Relaxed structures: InOCl on MoSi2N4

In the stack, the two sheets are strained by up to about 3% to share a cell.

The stack (Cl16In16Mo16N64O16Si32), relaxed in r2SCAN+rVV10:
160
Lattice="10.6118 0 0 3.5251 10.9015 0 0 0 29.8396" pbc="T T F"
N 4.498 0.201 7.001
N 7.371 0.882 7.001
N 10.245 1.564 7
N 2.507 2.245 7
N 5.38 2.926 7
N 8.252 3.607 7.001
N 11.126 4.289 7
N 3.389 4.97 6.999
N 6.261 5.651 7.001
N 9.134 6.333 7.001
N 12.008 7.015 7
N 4.27 7.696 6.999
N 7.142 8.377 7
N 10.015 9.058 7.001
N 12.889 9.74 7
N 5.151 10.421 7
Si 8.99 0.451 7.496
Si 1.252 1.132 7.495
Si 4.125 1.813 7.497
Si 6.998 2.494 7.497
Si 9.871 3.177 7.496
Si 2.134 3.857 7.495
Si 5.007 4.538 7.496
Si 7.879 5.219 7.498
Si 10.753 5.902 7.496
Si 3.015 6.583 7.495
Si 5.888 7.264 7.497
Si 8.76 7.944 7.498
Si 11.634 8.627 7.496
Si 3.896 9.308 7.495
Si 6.769 9.989 7.497
Si 9.642 10.67 7.497
N 8.988 0.472 9.231
N 1.25 1.152 9.231
N 4.123 1.833 9.232
N 6.995 2.515 9.232
N 9.869 3.197 9.231
N 2.131 3.877 9.231
N 5.005 4.559 9.231
N 7.877 5.241 9.232
N 10.75 5.922 9.231
N 3.012 6.603 9.23
N 5.887 7.284 9.232
N 8.758 7.966 9.232
N 11.631 8.648 9.231
N 3.894 9.328 9.23
N 6.767 10.01 9.232
N 9.639 10.691 9.232
Mo 10.609 0.026 10.479
Mo 2.87 0.707 10.481
Mo 5.742 1.388 10.48
Mo 8.616 2.071 10.479
Mo 11.489 2.751 10.48
Mo 3.751 3.433 10.48
Mo 6.624 4.114 10.48
Mo 9.497 4.795 10.48
Mo 12.37 5.477 10.479
Mo 4.633 6.158 10.479
Mo 7.505 6.839 10.481
Mo 10.378 7.521 10.48
Mo 13.252 8.202 10.478
Mo 5.514 8.883 10.48
Mo 8.386 9.564 10.481
Mo 11.259 10.247 10.479
N 8.988 0.472 11.724
N 1.249 1.152 11.728
N 4.123 1.835 11.728
N 6.995 2.514 11.726
N 9.87 3.196 11.728
N 2.13 3.878 11.726
N 5.004 4.559 11.726
N 7.877 5.24 11.728
N 10.749 5.921 11.727
N 3.012 6.604 11.724
N 5.885 7.285 11.728
N 8.758 7.965 11.73
N 11.63 8.647 11.724
N 3.894 9.328 11.726
N 6.766 10.01 11.729
N 9.639 10.69 11.727
Si 8.99 0.451 13.459
Si 1.252 1.132 13.464
Si 4.126 1.814 13.464
Si 6.997 2.493 13.461
Si 9.871 3.175 13.464
Si 2.133 3.858 13.461
Si 5.006 4.538 13.462
Si 7.879 5.218 13.465
Si 10.753 5.901 13.463
Si 3.015 6.584 13.458
Si 5.887 7.263 13.465
Si 8.761 7.944 13.467
Si 11.633 8.627 13.459
Si 3.896 9.308 13.461
Si 6.769 9.99 13.466
Si 9.642 10.669 13.463
N 12.888 9.74 13.946
N 4.499 0.202 13.959
N 7.372 0.88 13.952
N 10.244 1.563 13.96
N 2.508 2.247 13.957
N 5.38 2.927 13.96
N 8.252 3.605 13.954
N 11.127 4.289 13.961
N 3.388 4.973 13.951
N 6.261 5.65 13.959
N 9.134 6.331 13.962
N 12.009 7.016 13.95
N 4.268 7.696 13.958
N 7.142 8.377 13.961
N 10.016 9.057 13.96
N 5.15 10.421 13.962
Cl 1.413 1.533 17.225
Cl 6.717 1.538 17.228
Cl 3.622 4.255 17.228
Cl 8.93 4.263 17.226
Cl 5.829 6.987 17.225
Cl 11.132 6.985 17.227
Cl 8.037 9.709 17.224
Cl 13.345 9.711 17.23
In 0.312 0.171 19.04
In 5.616 0.171 19.04
In 2.519 2.896 19.04
In 7.825 2.897 19.04
In 4.727 5.622 19.04
In 10.032 5.621 19.04
In 6.935 8.347 19.039
In 12.24 8.347 19.041
O 4.067 1.532 19.649
O 9.373 1.533 19.647
O 6.275 4.258 19.647
O 11.581 4.258 19.648
O 3.177 6.983 19.648
O 8.482 6.983 19.648
O 5.385 9.708 19.648
O 10.69 9.709 19.647
O 1.415 1.532 20.417
O 6.721 1.532 20.418
O 3.623 4.258 20.418
O 8.928 4.257 20.418
O 5.83 6.983 20.417
O 11.137 6.983 20.418
O 8.038 9.708 20.417
O 13.344 9.708 20.419
In 2.964 0.169 21.027
In 8.27 0.17 21.026
In 5.172 2.895 21.027
In 10.478 2.895 21.026
In 2.074 5.62 21.027
In 7.38 5.621 21.026
In 4.282 8.346 21.026
In 9.587 8.346 21.026
Cl 4.065 1.533 22.838
Cl 9.371 1.533 22.838
Cl 6.273 4.259 22.838
Cl 11.578 4.259 22.839
Cl 3.175 6.984 22.838
Cl 8.48 6.984 22.838
Cl 5.382 9.709 22.839
Cl 10.688 9.709 22.838
